Relaxed structures: P4/nmm CaHCl(001) on Fm-3m PbTe(100)

8 cells of CaHCl(001) on 5 of PbTe(100), with [1-10] along [01-3]; the film is strained by −4.5% and −4.5% in the plane and +7.6% along its normal. The learned potential PET-MAD placed the film on the substrate, for up to three pairs of terminations. DFT then relaxed up to 6 Å on each side of the interface, with the rest of the substrate held and the rest of the film rigid, and the same atoms of each slab alone.

The interface (48 Ca, 48 Cl, 48 H, 35 Pb and 35 Te atoms), relaxed in r2SCAN+rVV10:
214
Lattice="4.6017 9.2034 0 -9.2034 4.6017 0 0 0 56" pbc="T T F"
Te -2.306 2.303 6.625
Te -6.907 6.905 6.625
Te -2.306 6.905 6.625
Te 2.296 6.905 6.625
Te -2.306 11.506 6.625
Pb -0.006 0.011 6.775
Pb -4.607 4.613 6.775
Pb -0.006 4.613 6.775
Pb -4.607 9.214 6.775
Pb -0.006 9.214 6.775
Pb -2.298 2.302 9.747
Pb -6.9 6.903 9.747
Pb -2.298 6.903 9.747
Pb 2.304 6.903 9.747
Pb -2.298 11.505 9.747
Te -4.602 4.597 9.847
Te 0 4.597 9.847
Te -4.602 9.199 9.847
Te 0 9.199 9.847
Te -4.602 13.801 9.847
Pb 0 0 13.14
Te -2.301 2.301 13.14
Pb -4.602 4.602 13.14
Pb 0 4.602 13.14
Te -6.902 6.902 13.14
Te -2.301 6.902 13.14
Te 2.301 6.902 13.14
Pb -4.602 9.203 13.14
Pb 0 9.203 13.14
Te -2.301 11.504 13.14
Te 0 0 16.394
Pb -2.301 2.301 16.394
Te -4.602 4.602 16.394
Te 0 4.602 16.394
Pb -6.902 6.902 16.394
Pb -2.301 6.902 16.394
Pb 2.301 6.902 16.394
Te -4.602 9.203 16.394
Te 0 9.203 16.394
Pb -2.301 11.504 16.394
Pb 0 0 19.648
Te -2.301 2.301 19.648
Pb -4.602 4.602 19.648
Pb 0 4.602 19.648
Te -6.902 6.902 19.648
Te -2.301 6.902 19.648
Te 2.301 6.902 19.648
Pb -4.602 9.203 19.648
Pb 0 9.203 19.648
Te -2.301 11.504 19.648
Te 4.584 9.197 22.924
Pb -2.318 2.287 23.022
Te -4.621 4.594 22.963
Te -0.015 4.593 22.954
Pb -6.924 6.895 23.021
Pb -2.315 6.894 23
Pb 2.291 6.895 23.023
Te -4.62 9.199 22.952
Te -0.015 9.198 22.952
Pb -2.316 11.503 23.022
Pb -4.628 4.598 26.04
Pb -0.017 4.581 26.027
Pb -4.609 9.209 26.026
Pb -0.002 9.188 26.027
Pb 4.586 9.196 26.015
Te -2.315 6.894 26.097
Te -2.328 2.275 26.159
Te -6.937 6.904 26.156
Te 2.302 6.888 26.165
Te -2.312 11.513 26.161
Cl 4.492 9.207 29.54
Cl -1.24 3.494 29.615
Cl 2.186 4.601 29.596
Cl -5.826 5.732 29.615
Cl 0.997 8.075 29.605
Cl -3.585 10.316 29.606
Cl -0.108 11.506 29.594
Cl -2.417 6.905 29.714
Ca 1.048 2.306 30.783
Ca -3.558 4.6 30.837
Ca -0.11 5.761 30.843
Ca 3.329 6.901 30.775
Ca -4.719 8.049 30.843
Ca -1.269 9.209 30.839
Ca 2.186 10.365 30.779
Ca -2.41 12.646 30.779
H -0.683 1.724 32.135
H -7.593 5.172 32.136
H 2.765 8.634 32.132
H -4.145 12.082 32.133
H -2.982 2.869 32.16
H -5.296 4.018 32.162
H 0.472 4.022 32.164
H -1.833 5.173 32.187
H -4.145 6.322 32.187
H 1.622 6.336 32.159
H -6.449 7.473 32.162
H -0.682 7.487 32.186
H -2.995 8.637 32.187
H -5.3 9.788 32.161
H 0.47 9.789 32.161
H -1.845 10.939 32.159
Ca -1.258 3.447 33.511
Ca 2.188 4.604 33.515
Ca -5.87 5.748 33.511
Ca -2.414 6.904 33.522
Ca 1.043 8.06 33.511
Ca 4.489 9.204 33.492
Ca -3.569 10.361 33.511
Ca -0.112 11.506 33.513
Cl 1.038 2.302 34.668
Cl -3.564 4.603 34.668
Cl -0.113 5.753 34.668
Cl 3.338 6.904 34.668
Cl -4.714 8.054 34.668
Cl -1.263 9.205 34.668
Cl 2.188 10.355 34.668
Cl -2.414 12.656 34.668
Cl -1.264 3.455 36.944
Cl 2.188 4.605 36.944
Cl -5.865 5.755 36.944
Cl -2.414 6.906 36.944
Cl 1.037 8.056 36.944
Cl 4.489 9.207 36.944
Cl -3.564 10.357 36.944
Cl -0.113 11.508 36.944
Ca 1.036 2.304 38.103
Ca -3.565 4.605 38.103
Ca -0.114 5.756 38.103
Ca 3.337 6.906 38.103
Ca -4.716 8.056 38.103
Ca -1.264 9.207 38.103
Ca 2.187 10.357 38.103
Ca -2.415 12.658 38.103
H -0.688 1.726 39.468
H -2.99 2.88 39.469
H -5.289 4.027 39.468
H 0.461 4.031 39.469
H -7.592 5.181 39.469
H -1.838 5.177 39.468
H -4.141 6.331 39.469
H 1.613 6.328 39.468
H -6.44 7.478 39.468
H -0.69 7.482 39.469
H -2.989 8.628 39.468
H 2.762 8.632 39.469
H -5.291 9.783 39.469
H 0.463 9.779 39.468
H -1.84 10.933 39.469
H -4.139 12.08 39.468
Ca -1.264 3.454 40.831
Ca 2.187 4.604 40.831
Ca -5.866 5.755 40.831
Ca -2.414 6.905 40.831
Ca 1.037 8.055 40.831
Ca 4.488 9.206 40.831
Ca -3.565 10.356 40.831
Ca -0.113 11.507 40.831
Cl 1.038 2.302 41.993
Cl -3.564 4.603 41.993
Cl -0.113 5.753 41.993
Cl 3.338 6.904 41.993
Cl -4.714 8.054 41.993
Cl -1.263 9.205 41.993
Cl 2.188 10.355 41.993
Cl -2.414 12.656 41.993
Cl -1.264 3.455 44.269
Cl 2.188 4.605 44.269
Cl -5.865 5.755 44.269
Cl -2.414 6.906 44.269
Cl 1.037 8.056 44.269
Cl 4.489 9.207 44.269
Cl -3.564 10.357 44.269
Cl -0.113 11.508 44.269
Ca 1.033 2.306 45.43
Ca -3.569 4.607 45.43
Ca -0.118 5.757 45.43
Ca 3.334 6.908 45.43
Ca -4.719 8.058 45.43
Ca -1.268 9.209 45.43
Ca 2.183 10.359 45.43
Ca -2.418 12.66 45.43
H -0.693 1.729 46.789
H -2.991 2.882 46.79
H -5.294 4.03 46.789
H 0.46 4.032 46.79
H -7.593 5.183 46.79
H -1.843 5.181 46.789
H -4.142 6.333 46.79
H 1.608 6.331 46.789
H -6.445 7.481 46.789
H -0.69 7.484 46.79
H -2.993 8.632 46.789
H 2.761 8.634 46.79
H -5.292 9.784 46.79
H 0.458 9.782 46.789
H -1.841 10.935 46.79
H -4.144 12.083 46.789
Ca -1.265 3.458 48.138
Ca 2.187 4.608 48.138
Ca -5.866 5.759 48.138
Ca -2.415 6.909 48.138
Ca 1.036 8.06 48.138
Ca 4.487 9.21 48.138
Ca -3.566 10.36 48.138
Ca -0.114 11.511 48.138
Cl 1.036 2.308 49.363
Cl -3.565 4.609 49.363
Cl -0.114 5.759 49.363
Cl 3.337 6.91 49.363
Cl -4.716 8.06 49.363
Cl -1.264 9.21 49.363
Cl 2.187 10.361 49.363
Cl -2.415 12.662 49.363

The strained slab of P4/nmm CaHCl(001) alone (48 Ca, 48 Cl and 48 H atoms), relaxed in r2SCAN+rVV10:
144
Lattice="4.6017 9.2034 0 -9.2034 4.6017 0 0 0 33.6" pbc="T T F"
Cl -1.263 3.454 6.909
Cl 2.188 4.606 6.907
Cl -5.866 5.755 6.909
Cl -2.413 6.905 6.909
Cl 1.037 8.056 6.907
Cl 4.489 9.205 6.907
Cl -3.563 10.355 6.908
Cl -0.114 11.508 6.907
Ca 1.037 2.304 8.129
Ca -3.564 4.605 8.129
Ca -0.113 5.755 8.131
Ca 3.338 6.905 8.129
Ca -4.715 8.056 8.133
Ca -1.264 9.207 8.128
Ca 2.187 10.357 8.13
Ca -2.414 12.658 8.131
H -0.69 1.726 9.479
H -2.99 2.876 9.48
H -5.291 4.028 9.48
H 0.461 4.026 9.48
H -7.592 5.176 9.479
H -1.84 5.177 9.479
H -4.142 6.327 9.481
H 1.611 6.328 9.479
H -6.441 7.479 9.48
H -0.689 7.479 9.48
H -2.99 8.629 9.479
H 2.762 8.628 9.479
H -5.291 9.779 9.481
H 0.461 9.779 9.479
H -1.84 10.929 9.479
H -4.142 12.08 9.479
Ca -1.264 3.452 10.836
Ca 2.188 4.602 10.838
Ca -5.865 5.753 10.837
Ca -2.414 6.903 10.838
Ca 1.037 8.054 10.835
Ca 4.489 9.204 10.837
Ca -3.564 10.354 10.836
Ca -0.113 11.505 10.836
Cl 1.038 2.299 11.999
Cl -3.564 4.599 11.999
Cl -0.113 5.75 11.999
Cl 3.339 6.9 11.999
Cl -4.714 8.051 11.999
Cl -1.263 9.201 11.999
Cl 2.188 10.352 11.999
Cl -2.413 12.652 11.999
Cl -1.263 3.451 14.274
Cl 2.188 4.601 14.274
Cl -5.865 5.752 14.274
Cl -2.414 6.902 14.274
Cl 1.038 8.053 14.274
Cl 4.489 9.203 14.274
Cl -3.564 10.354 14.274
Cl -0.113 11.504 14.274
Ca 1.037 2.301 15.433
Ca -3.565 4.601 15.433
Ca -0.114 5.752 15.433
Ca 3.338 6.902 15.433
Ca -4.715 8.053 15.433
Ca -1.264 9.203 15.433
Ca 2.187 10.354 15.433
Ca -2.414 12.655 15.433
H -0.688 1.722 16.798
H -2.99 2.877 16.799
H -5.289 4.023 16.798
H 0.461 4.027 16.799
H -7.592 5.177 16.799
H -1.838 5.174 16.798
H -4.141 6.328 16.799
H 1.613 6.324 16.798
H -6.44 7.474 16.798
H -0.689 7.478 16.799
H -2.988 8.625 16.798
H 2.762 8.629 16.799
H -5.291 9.779 16.799
H 0.463 9.775 16.798
H -1.84 10.93 16.799
H -4.139 12.076 16.798
Ca -1.264 3.45 18.161
Ca 2.188 4.6 18.161
Ca -5.865 5.751 18.161
Ca -2.414 6.901 18.161
Ca 1.037 8.052 18.161
Ca 4.488 9.202 18.161
Ca -3.565 10.353 18.161
Ca -0.113 11.503 18.161
Cl 1.038 2.299 19.323
Cl -3.564 4.599 19.323
Cl -0.113 5.75 19.323
Cl 3.339 6.9 19.323
Cl -4.714 8.051 19.323
Cl -1.263 9.201 19.323
Cl 2.188 10.352 19.323
Cl -2.413 12.652 19.323
Cl -1.263 3.451 21.599
Cl 2.188 4.601 21.599
Cl -5.865 5.752 21.599
Cl -2.414 6.902 21.599
Cl 1.038 8.053 21.599
Cl 4.489 9.203 21.599
Cl -3.564 10.354 21.599
Cl -0.113 11.504 21.599
Ca 1.033 2.303 22.761
Ca -3.569 4.603 22.761
Ca -0.117 5.754 22.761
Ca 3.334 6.904 22.761
Ca -4.719 8.055 22.761
Ca -1.268 9.205 22.761
Ca 2.183 10.355 22.761
Ca -2.418 12.656 22.761
H -0.692 1.726 24.119
H -2.991 2.878 24.12
H -5.294 4.027 24.119
H 0.46 4.029 24.12
H -7.593 5.179 24.12
H -1.843 5.177 24.119
H -4.141 6.33 24.12
H 1.609 6.327 24.119
H -6.444 7.478 24.119
H -0.69 7.48 24.12
H -2.993 8.628 24.119
H 2.761 8.631 24.12
H -5.292 9.781 24.12
H 0.458 9.779 24.119
H -1.84 10.931 24.12
H -4.144 12.08 24.119
Ca -1.264 3.454 25.468
Ca 2.187 4.605 25.468
Ca -5.866 5.755 25.468
Ca -2.415 6.906 25.468
Ca 1.036 8.056 25.468
Ca 4.488 9.206 25.468
Ca -3.565 10.357 25.468
Ca -0.114 11.507 25.468
Cl 1.037 2.304 26.693
Cl -3.565 4.605 26.693
Cl -0.114 5.755 26.693
Cl 3.337 6.906 26.693
Cl -4.715 8.056 26.693
Cl -1.264 9.207 26.693
Cl 2.187 10.357 26.693
Cl -2.415 12.658 26.693
